Relaxed surfaces of LuTi2B4C (R-3m)

Miller indices refer to the conventional cell with roughly a = 3.1 Å, c = 28.4 Å. A slab's termination, or an adsorbate's site, needn't be the most stable one. Unless it was free, the lattice is the bulk crystal's, which may come from another functional.

A (0001) slab (16 B, 4 C, 4 Lu and 8 Ti atoms), relaxed in r2SCAN:
32
Lattice="3.1058 0 0 0 5.3793 0 0 0 34.0897" pbc="T T F"
Lu 0 0.012 7.728
B 1.553 0.93 9.477
B 0 1.806 9.523
B 0 3.579 9.496
B 1.553 4.451 9.515
Ti 0 0.017 11.138
Ti 1.553 2.68 11.151
C 1.553 0.893 12.343
C 0 3.59 12.329
Ti 0 1.792 13.503
Ti 1.553 4.484 13.502
B 0 0 15.149
B 1.553 2.69 15.149
B 1.553 0.897 15.185
B 0 3.586 15.181
Lu 0 1.793 17.044
Lu 1.553 4.483 17.046
B 0 0 18.905
B 1.553 0.896 18.941
B 1.553 2.69 18.909
B 0 3.586 18.94
Ti 0 1.792 20.587
Ti 1.553 4.484 20.587
C 0 0.004 21.746
C 1.553 2.686 21.76
Ti 0 3.596 22.939
Ti 1.553 0.879 22.951
B 0 1.825 24.575
B 1.553 2.697 24.594
B 1.553 4.47 24.567
B 0 5.346 24.612
Lu 1.553 0.885 26.362

A (0001) slab (8 B, 2 C, 2 Lu and 4 Ti atoms), relaxed in r2SCAN with the first 7 atoms held:
16
Lattice="3.1058 0 0 -1.5529 2.6897 0 0 0 32.226" pbc="T T F"
C 1.553 0.897 12.332
Ti 0 1.793 13.506
B 0 0 15.148
B 1.553 0.897 15.181
Lu 0 1.793 17.045
B 0 0 18.909
B 1.553 0.897 18.942
Lu 0 0 7.635
B 1.553 0.897 9.471
B 0 1.793 9.511
Ti 0 0 11.158
Ti 0 1.793 20.594
C 0 0 21.749
Ti 1.553 0.897 22.991
B 0 0 24.52
B 0 1.793 24.471

A (01-18) slab (20 B, 5 C, 5 Lu and 10 Ti atoms), relaxed in r2SCAN:
40
Lattice="3.1058 0 0 0 11.8436 0 0 0 24.6318" pbc="T T F"
B 0 2.224 7.77
Lu 1.553 4.301 7.814
B 1.553 6.971 7.934
C 1.553 10.212 8.032
Ti 0 8.709 8.125
Ti 0 11.629 8.182
B 1.553 1.695 8.28
B 0 6.362 8.396
B 1.553 0.616 9.787
B 0 5.232 9.821
Lu 0 2.672 10.164
Ti 1.553 7.088 10.204
C 0 8.578 10.219
Ti 1.553 10.049 10.247
B 0 0.045 10.475
B 1.553 4.667 10.503
B 0 10.855 11.949
B 1.553 3.625 11.994
Lu 1.553 1.035 12.316
Ti 0 5.475 12.271
C 1.553 6.957 12.316
Ti 0 8.439 12.361
B 1.553 10.289 12.638
B 0 3.059 12.683
B 1.553 9.247 14.129
B 0 2.025 14.157
Ti 1.553 3.866 14.385
C 0 5.336 14.412
Ti 1.553 6.826 14.428
Lu 0 11.242 14.468
B 1.553 1.454 14.845
B 0 8.682 14.81
B 0 7.553 16.236
B 1.553 0.375 16.352
Ti 0 2.285 16.45
Ti 0 5.205 16.507
C 1.553 3.702 16.6
B 1.553 6.943 16.698
Lu 1.553 9.613 16.818
B 0 11.69 16.862

A (0 1 -1 11) slab (48 B, 12 C, 12 Lu and 24 Ti atoms), relaxed in r2SCAN:
96
Lattice="6.2115 0 0 1.5529 13.6414 0 0 0 26.3897" pbc="T T F"
Lu 6.212 10.143 7.551
B 3.106 12.481 8.013
B 6.212 12.499 8.019
Ti 3.097 0.49 8.429
Ti 6.221 0.49 8.428
B 1.569 11.817 8.412
B 4.643 11.818 8.414
C 1.554 1.969 8.573
C 4.658 1.97 8.56
Ti 3.108 3.337 8.931
Ti 6.21 3.335 8.933
B 3.106 5.765 8.88
B 6.212 5.752 8.889
B 1.556 5.172 9.3
B 4.656 5.174 9.302
Lu 1.547 7.797 9.288
Lu 4.665 7.798 9.286
B 1.577 10.45 9.543
B 4.636 10.449 9.544
B 3.106 9.751 10.107
B 6.212 9.759 10.083
Ti 3.105 12.209 10.271
Ti 6.213 12.201 10.268
C 3.108 0.024 10.499
C 6.21 0.025 10.498
B 1.552 3.901 10.639
B 4.66 3.9 10.638
Ti 1.551 1.46 10.732
Ti 4.661 1.459 10.733
B 3.106 3.243 11.236
B 6.212 3.238 11.237
Lu 3.106 5.882 11.32
Lu 6.211 5.883 11.315
B 6.212 8.468 11.343
B 3.106 8.483 11.358
B 1.553 7.806 11.948
B 4.658 7.807 11.949
Ti 1.554 10.261 12
Ti 4.657 10.259 11.993
C 3.107 11.719 12.307
C 6.211 11.72 12.311
B 3.106 1.987 12.53
B 6.212 1.986 12.529
Ti 1.552 13.174 12.592
Ti 4.66 13.178 12.586
B 1.552 1.321 13.129
B 4.66 1.319 13.125
Lu 1.554 3.932 13.194
Lu 4.657 3.935 13.195
B 1.552 6.549 13.264
B 4.659 6.547 13.261
Ti 3.104 8.331 13.804
Ti 6.213 8.335 13.798
B 3.106 5.881 13.86
B 6.211 5.882 13.861
C 1.554 9.789 14.078
C 4.657 9.79 14.083
B 1.553 0.061 14.441
B 4.658 0.062 14.441
Ti 6.21 11.249 14.389
Ti 3.107 11.25 14.397
B 1.553 13.041 15.047
B 4.658 13.027 15.031
Lu 3.106 1.986 15.07
Lu 6.212 1.985 15.074
B 3.106 4.625 15.153
B 6.211 4.63 15.153
Ti 1.55 6.409 15.656
Ti 4.66 6.408 15.657
B 1.551 3.968 15.752
B 4.66 3.967 15.751
C 3.104 7.844 15.89
C 6.213 7.843 15.892
Ti 1.551 9.308 16.122
Ti 4.659 9.3 16.119
B 1.552 11.75 16.306
B 4.659 11.758 16.283
B 3.128 11.06 16.846
B 6.187 11.059 16.846
Lu 1.546 0.07 17.104
Lu 4.665 0.071 17.102
B 1.555 2.694 17.088
B 4.656 2.696 17.089
B 3.106 2.103 17.509
B 6.211 2.115 17.501
Ti 3.104 4.531 17.459
Ti 6.213 4.533 17.457
C 1.553 5.898 17.83
C 4.657 5.899 17.816
Ti 3.115 7.378 17.961
Ti 6.202 7.378 17.962
B 3.121 9.691 17.976
B 6.195 9.692 17.977
B 1.552 9.01 18.37
B 4.658 9.029 18.377
Lu 1.552 11.366 18.838

A (01-15) slab (40 B, 10 C, 10 Lu and 20 Ti atoms), relaxed in r2SCAN:
80
Lattice="3.1058 0 0 0 20.8732 0 0 0 27.3846" pbc="T T F"
Lu 0 12.661 7.568
B 0 20.646 7.729
B 1.553 10.714 7.897
B 1.553 20.52 8.17
B 0 10.289 8.515
Ti 0 18.583 8.613
Ti 1.553 8.431 8.781
C 1.553 17.199 8.758
C 0 7.027 8.891
Ti 0 15.82 9.198
Ti 1.553 5.586 9.26
B 1.553 13.968 9.287
B 0 3.882 9.398
Lu 0 1.284 9.754
B 1.553 19.95 9.927
B 1.553 3.365 9.955
B 0 13.583 10.037
B 0 9.538 10.198
Lu 1.553 11.591 10.177
B 0 19.532 10.727
Ti 1.553 17.651 10.939
B 1.553 9.121 10.988
Ti 0 7.292 11.111
C 0 16.182 11.244
C 1.553 5.855 11.349
B 1.553 2.504 11.546
Ti 0 4.397 11.603
Ti 1.553 14.747 11.576
B 0 12.893 11.745
Lu 1.553 0.034 12.306
B 0 2.071 12.317
B 0 18.832 12.387
B 1.553 12.495 12.55
B 1.553 8.408 12.638
Lu 0 10.448 12.598
B 1.553 18.419 13.19
Ti 0 16.537 13.342
B 0 7.991 13.425
Ti 1.553 6.125 13.475
C 0 4.66 13.692
C 1.553 15.097 13.692
Ti 1.553 3.196 13.909
B 0 1.33 13.959
Ti 0 13.656 14.043
B 1.553 11.774 14.195
B 1.553 0.913 14.747
B 1.553 17.699 14.835
Lu 0 19.746 14.787
B 0 11.362 14.998
B 0 7.249 15.068
Lu 1.553 9.286 15.079
B 0 17.3 15.64
Ti 0 4.924 15.782
B 1.553 6.817 15.839
Ti 1.553 15.446 15.808
C 1.553 3.466 16.035
C 0 14.012 16.14
Ti 0 2.028 16.273
B 1.553 0.199 16.396
Ti 1.553 12.542 16.446
B 0 10.662 16.658
Lu 1.553 18.603 17.208
B 0 20.656 17.186
B 0 16.611 17.347
B 1.553 5.956 17.43
B 1.553 10.243 17.457
Lu 0 8.036 17.631
B 0 5.439 17.986
Ti 1.553 3.734 18.124
B 1.553 16.226 18.097
Ti 0 14.373 18.186
C 0 2.294 18.493
Ti 1.553 0.89 18.604
C 1.553 12.994 18.627
Ti 0 11.61 18.772
B 0 19.904 18.87
B 1.553 9.673 19.215
B 1.553 19.479 19.488
B 0 9.548 19.656
Lu 0 17.533 19.816
